Relaxed crystal structures

CoP2O6 (C2), relaxed in r2SCAN+U:
{"group": "C2", "cell": {"a": 9.43, "b": 4.504, "c": 5.542, "beta": 89.15}, "sites": [["Co", "2a", 0, 0.541, 0], ["P", "4c", 0.2325, 0.2322, 0.3315], ["O", "4c", 0.0865, 0.309, 0.2557], ["O", "4c", 0.3506, 0.2814, 0.1546], ["O", "4c", 0.2676, 0.395, 0.5809]]}

CoS2O7 (C2), relaxed in r2SCAN+U:
{"group": "C2", "cell": {"a": 6.653, "b": 8.085, "c": 4.616, "beta": 101.57}, "sites": [["Co", "2b", 0, 0.535, 0.5], ["S", "4c", 0.1978, 0.8798, 0.9123], ["O", "2a", 0, -0.0281, 0], ["O", "4c", 0.1302, 0.7209, 0.788], ["O", "4c", 0.25, -0.0025, 0.7031], ["O", "4c", 0.3448, 0.8642, 0.1888]]}

CoS2O7 (C2), relaxed in r2SCAN+U:
{"group": "C2", "cell": {"a": 8.639, "b": 5.091, "c": 6.442, "beta": 110.99}, "sites": [["Co", "2a", 0, 0, 0], ["S", "4c", 0.3885, 0.0075, 0.2646], ["O", "2b", 0.5, 0.1374, 0.5], ["O", "4c", 0.4807, 0.7861, 0.2285], ["O", "4c", 0.3772, 0.2293, 0.1186], ["O", "4c", 0.2307, 0.9448, 0.2826]]}
